Relaxed structures: F-43m BN(110) on Cmcm MgTi2O5(001)

4 cells of BN(110) on 2 of MgTi2O5(001), with [001] along [100]; the film is strained by +3.4% and −5.0% in the plane and −0.5% along its normal. The learned potential PET-MAD placed the film on the substrate, for up to three pairs of terminations. DFT then relaxed up to 6 Å on each side of the interface, with the rest of the substrate held and the rest of the film rigid, and the same atoms of each slab alone.

The interface (44 B, 8 Mg, 44 N, 40 O and 16 Ti atoms), relaxed in r2SCAN+rVV10:
152
Lattice="3.7316 0 0 0 9.7051 0 0 0 46.08" pbc="T T F"
O 1.867 2.626 6.852
O 0.001 7.479 6.852
Mg 3.731 2.023 6.977
Mg 1.865 6.875 6.977
O 3.73 0.435 8.068
O 1.864 5.288 8.068
Ti 1.865 3.538 8.546
Ti 3.731 8.39 8.546
O 3.73 3.073 8.703
O 1.864 7.925 8.703
Ti 0.002 1.262 9.946
O 1.865 1.778 9.879
Ti 1.868 6.115 9.946
O 3.731 6.631 9.879
O 1.866 4.399 10.391
O 0.001 9.252 10.391
O 0 2.116 11.751
Mg 1.866 2.945 11.751
O 1.866 6.968 11.751
Mg 0 7.798 11.751
O 1.866 4.396 13.111
O 0 9.249 13.111
Ti 0 1.293 13.577
O 1.866 1.808 13.621
Ti 1.866 6.145 13.577
O 0 6.661 13.621
O 0 3.044 14.866
Ti 1.866 3.56 14.909
O 1.866 7.897 14.866
Ti 0 8.412 14.909
O 0 0.456 15.376
O 1.866 5.309 15.376
Mg 0 1.907 16.735
O 1.866 2.737 16.735
Mg 1.866 6.76 16.735
O 0 7.589 16.735
O 0 0.456 18.095
O 1.866 5.309 18.095
O 0 3.044 18.605
Ti 1.866 3.56 18.561
O 1.866 7.897 18.605
Ti 0 8.412 18.561
O 1.866 1.808 19.85
O 0 6.661 19.85
Ti 0 1.293 19.894
Ti 1.866 6.145 19.894
O 1.866 4.396 20.36
O 0 9.249 20.36
O 3.566 2.066 21.708
Mg 1.71 2.938 21.691
O 2.039 6.968 21.729
Mg 0.171 7.839 21.746
O 1.563 4.449 23.052
O 0.372 9.265 23.213
O 1.581 1.847 23.476
Ti 3.408 1.307 23.598
Ti 2.102 6.15 23.569
O 0.287 6.744 23.573
O 3.394 2.905 24.64
Ti 1.521 3.488 24.684
Ti 0.284 8.394 24.846
O 2.292 7.666 24.999
O 2.504 5.16 25.175
O 2.939 0.331 25.255
B 2.094 0.449 26.506
B 1.956 5.321 26.546
N 1.261 1.683 26.554
N 1.185 4.04 26.643
N 1.073 6.516 26.621
B 1.928 7.683 26.615
N 1.151 8.946 26.6
B 1.94 2.843 26.941
N 3.031 0.445 27.804
B 0.228 1.638 27.787
N 3.061 2.864 27.849
B 0.185 4.104 27.829
N 2.992 5.298 27.799
B 0.178 6.507 27.805
N 2.998 7.728 27.79
B 0.201 8.943 27.811
B 2.08 0.44 29.089
N 1.145 1.653 29.099
B 2.063 2.868 29.149
N 1.137 4.086 29.114
B 2.069 5.305 29.091
N 1.13 6.511 29.111
B 2.062 7.723 29.092
N 1.137 8.938 29.099
N 3.006 0.445 30.37
B 0.212 1.658 30.369
N 3.006 2.872 30.37
B 0.212 4.085 30.369
N 3.006 5.298 30.37
B 0.212 6.511 30.369
N 3.006 7.724 30.37
B 0.212 8.937 30.369
B 2.077 0.445 31.639
N 1.141 1.659 31.639
B 2.077 2.872 31.639
N 1.141 4.085 31.639
B 2.077 5.298 31.639
N 1.141 6.511 31.639
B 2.077 7.724 31.639
N 1.141 8.937 31.639
N 3.006 0.445 32.909
B 0.212 1.658 32.908
N 3.006 2.872 32.909
B 0.212 4.085 32.908
N 3.006 5.298 32.909
B 0.212 6.511 32.908
N 3.006 7.724 32.909
B 0.212 8.937 32.908
B 2.077 0.445 34.178
N 1.141 1.659 34.178
B 2.077 2.872 34.178
N 1.141 4.085 34.178
B 2.077 5.298 34.178
N 1.141 6.511 34.178
B 2.077 7.724 34.178
N 1.141 8.937 34.178
N 3.006 0.445 35.448
B 0.212 1.658 35.447
N 3.006 2.872 35.448
B 0.212 4.085 35.447
N 3.006 5.298 35.448
B 0.212 6.511 35.447
N 3.006 7.724 35.448
B 0.212 8.937 35.447
B 2.073 0.445 36.689
N 1.139 1.659 36.706
B 2.073 2.872 36.689
N 1.139 4.085 36.706
B 2.073 5.298 36.689
N 1.139 6.511 36.706
B 2.073 7.724 36.689
N 1.139 8.937 36.706
N 3.03 0.445 38.013
B 0.205 1.659 38.029
N 3.03 2.872 38.013
B 0.205 4.085 38.029
N 3.03 5.298 38.013
B 0.205 6.511 38.029
N 3.03 7.724 38.013
B 0.205 8.937 38.029
B 1.888 0.446 39.006
B 1.888 2.872 39.006
B 1.888 5.298 39.006
B 1.888 7.725 39.006
N 1.191 1.659 39.232
N 1.191 4.085 39.232
N 1.191 6.511 39.232
N 1.191 8.937 39.232

The strained slab of F-43m BN(110) alone (44 B and 44 N atoms), relaxed in r2SCAN+rVV10:
88
Lattice="3.7316 0 0 0 9.7051 0 0 0 25.92" pbc="T T F"
N 1.216 1.634 6.634
N 1.214 4.061 6.632
N 1.214 6.485 6.633
N 1.216 8.912 6.634
B 1.917 0.42 6.844
B 1.916 2.848 6.844
B 1.918 5.273 6.844
B 1.917 7.698 6.845
N 3.046 0.421 7.847
B 0.217 1.635 7.82
N 3.042 2.846 7.849
B 0.216 4.058 7.819
N 3.045 5.272 7.848
B 0.217 6.486 7.821
N 3.046 7.701 7.848
B 0.219 8.914 7.822
B 2.083 0.423 9.17
N 1.151 1.634 9.158
B 2.08 2.847 9.172
N 1.151 4.06 9.158
B 2.082 5.272 9.17
N 1.154 6.486 9.159
B 2.082 7.7 9.17
N 1.155 8.915 9.16
N 3.024 0.421 10.421
B 0.229 1.634 10.421
N 3.024 2.847 10.421
B 0.229 4.06 10.421
N 3.024 5.273 10.421
B 0.229 6.486 10.421
N 3.024 7.7 10.421
B 0.229 8.913 10.421
B 2.095 0.421 11.69
N 1.158 1.634 11.691
B 2.095 2.847 11.69
N 1.158 4.06 11.691
B 2.095 5.273 11.69
N 1.158 6.487 11.691
B 2.095 7.699 11.69
N 1.158 8.913 11.691
N 3.024 0.421 12.96
B 0.229 1.634 12.96
N 3.024 2.847 12.96
B 0.229 4.06 12.96
N 3.024 5.273 12.96
B 0.229 6.486 12.96
N 3.024 7.7 12.96
B 0.229 8.913 12.96
B 2.095 0.421 14.229
N 1.158 1.634 14.23
B 2.095 2.847 14.229
N 1.158 4.06 14.23
B 2.095 5.273 14.229
N 1.158 6.487 14.23
B 2.095 7.699 14.229
N 1.158 8.913 14.23
N 3.024 0.421 15.499
B 0.229 1.634 15.499
N 3.024 2.847 15.499
B 0.229 4.06 15.499
N 3.024 5.273 15.499
B 0.229 6.486 15.499
N 3.024 7.7 15.499
B 0.229 8.913 15.499
B 2.09 0.421 16.74
B 2.09 2.847 16.74
B 2.09 5.274 16.74
B 2.09 7.7 16.74
N 1.156 1.634 16.757
N 1.156 4.06 16.757
N 1.156 6.487 16.757
N 1.156 8.913 16.757
N 3.047 0.421 18.064
B 0.222 1.634 18.081
N 3.047 2.847 18.064
B 0.222 4.06 18.081
N 3.047 5.273 18.064
B 0.222 6.487 18.081
N 3.047 7.7 18.064
B 0.222 8.913 18.081
B 1.906 0.421 19.057
B 1.906 2.848 19.057
B 1.906 5.274 19.057
B 1.906 7.7 19.057
N 1.208 1.634 19.284
N 1.208 4.06 19.284
N 1.208 6.487 19.284
N 1.208 8.913 19.284

The interface (44 B, 8 Mg, 44 N, 40 O and 16 Ti atoms), relaxed in r2SCAN+rVV10:
152
Lattice="3.7316 0 0 0 9.7051 0 0 0 46.08" pbc="T T F"
O 1.865 4.427 6.533
O 3.731 9.279 6.533
O 1.866 1.772 7.013
O 0 6.624 7.013
Ti 3.73 1.22 7.183
Ti 1.864 6.073 7.183
Ti 1.864 3.481 8.195
Ti 3.73 8.333 8.195
O 0 3.031 8.273
O 1.866 7.883 8.273
O 3.73 0.427 8.821
O 1.865 5.279 8.821
O 1.866 2.743 10.127
O 0 7.596 10.127
Mg 3.731 1.929 10.179
Mg 1.865 6.782 10.179
O 0 0.456 11.503
O 1.866 5.309 11.503
O 0 3.044 12.013
Ti 1.866 3.56 11.969
O 1.866 7.897 12.013
Ti 0 8.412 11.969
Ti 0 1.293 13.302
O 1.866 1.808 13.258
Ti 1.866 6.145 13.302
O 0 6.661 13.258
O 1.866 4.396 13.768
O 0 9.249 13.768
O 0 2.116 15.128
Mg 1.866 2.945 15.128
O 1.866 6.968 15.128
Mg 0 7.798 15.128
O 1.866 4.396 16.488
O 0 9.249 16.488
Ti 0 1.293 16.953
O 1.866 1.808 16.997
Ti 1.866 6.145 16.953
O 0 6.661 16.997
O 0 3.044 18.242
O 1.866 7.897 18.242
Ti 1.866 3.56 18.286
Ti 0 8.412 18.286
O 0 0.456 18.752
O 1.866 5.309 18.752
Mg 0.054 1.909 20.129
O 1.923 2.735 20.121
Mg 1.815 6.746 20.117
O 3.677 7.602 20.109
O 1.738 5.26 21.431
O 0.133 0.474 21.526
Ti 1.939 3.583 21.945
O 1.761 7.93 21.939
Ti 3.656 8.397 21.908
O 0.111 3.03 22.038
O 3.523 6.661 23.059
Ti 0.22 1.249 23.287
O 2.092 1.783 23.308
Ti 1.663 6.157 23.283
O 1.913 4.411 23.77
O 3.711 9.255 23.779
O 1.489 7.03 24.874
Mg 3.33 7.708 24.893
Mg 2.285 2.95 25.016
O 0.521 2.148 25.301
B 0.118 2.078 26.744
N 3.053 0.849 26.916
N 3.037 3.34 26.925
N 3.155 8.145 26.94
N 3.129 5.748 26.952
B 0.067 4.519 27.162
B 0.138 6.929 27.193
B 0.084 9.402 27.156
B 2.113 0.906 28.105
N 1.188 2.097 28.1
B 2.102 3.284 28.135
B 2.117 5.726 28.142
B 2.118 8.167 28.144
N 1.212 9.38 28.146
N 1.199 4.515 28.153
N 1.234 6.944 28.17
N 3.055 0.881 29.445
B 0.263 2.088 29.406
N 3.056 3.304 29.444
N 3.059 8.161 29.449
B 0.25 4.51 29.471
N 3.059 5.729 29.456
B 0.253 6.946 29.482
B 0.254 9.383 29.466
B 2.133 0.881 30.713
N 1.196 2.094 30.713
B 2.133 3.307 30.713
N 1.196 4.52 30.713
B 2.133 5.733 30.713
N 1.196 6.947 30.713
B 2.133 8.16 30.713
N 1.196 9.373 30.713
N 3.062 0.881 31.983
B 0.267 2.094 31.983
N 3.062 3.307 31.983
B 0.267 4.52 31.983
N 3.062 5.733 31.983
B 0.267 6.947 31.983
N 3.062 8.16 31.983
B 0.267 9.373 31.983
B 2.133 0.881 33.252
N 1.196 2.094 33.252
B 2.133 3.307 33.252
N 1.196 4.52 33.252
B 2.133 5.733 33.252
N 1.196 6.947 33.252
B 2.133 8.16 33.252
N 1.196 9.373 33.252
N 3.062 0.881 34.522
B 0.267 2.094 34.522
N 3.062 3.307 34.522
B 0.267 4.52 34.522
N 3.062 5.733 34.522
B 0.267 6.947 34.522
N 3.062 8.16 34.522
B 0.267 9.373 34.522
B 2.133 0.881 35.791
N 1.196 2.094 35.791
B 2.133 3.307 35.791
N 1.196 4.52 35.791
B 2.133 5.733 35.791
N 1.196 6.947 35.791
B 2.133 8.16 35.791
N 1.196 9.373 35.791
N 3.06 0.881 37.049
B 0.262 2.094 37.032
N 3.06 3.307 37.049
B 0.262 4.521 37.032
N 3.06 5.734 37.049
B 0.262 6.947 37.032
N 3.06 8.16 37.049
B 0.262 9.373 37.032
B 2.126 0.881 38.373
N 1.219 2.094 38.357
B 2.126 3.307 38.373
N 1.219 4.52 38.357
B 2.126 5.733 38.373
N 1.219 6.947 38.357
B 2.126 8.16 38.373
N 1.219 9.373 38.357
B 0.078 2.095 39.349
B 0.078 4.521 39.349
B 0.078 6.947 39.349
B 0.078 9.373 39.349
N 3.112 0.881 39.576
N 3.112 3.307 39.576
N 3.112 5.734 39.576
N 3.112 8.16 39.576
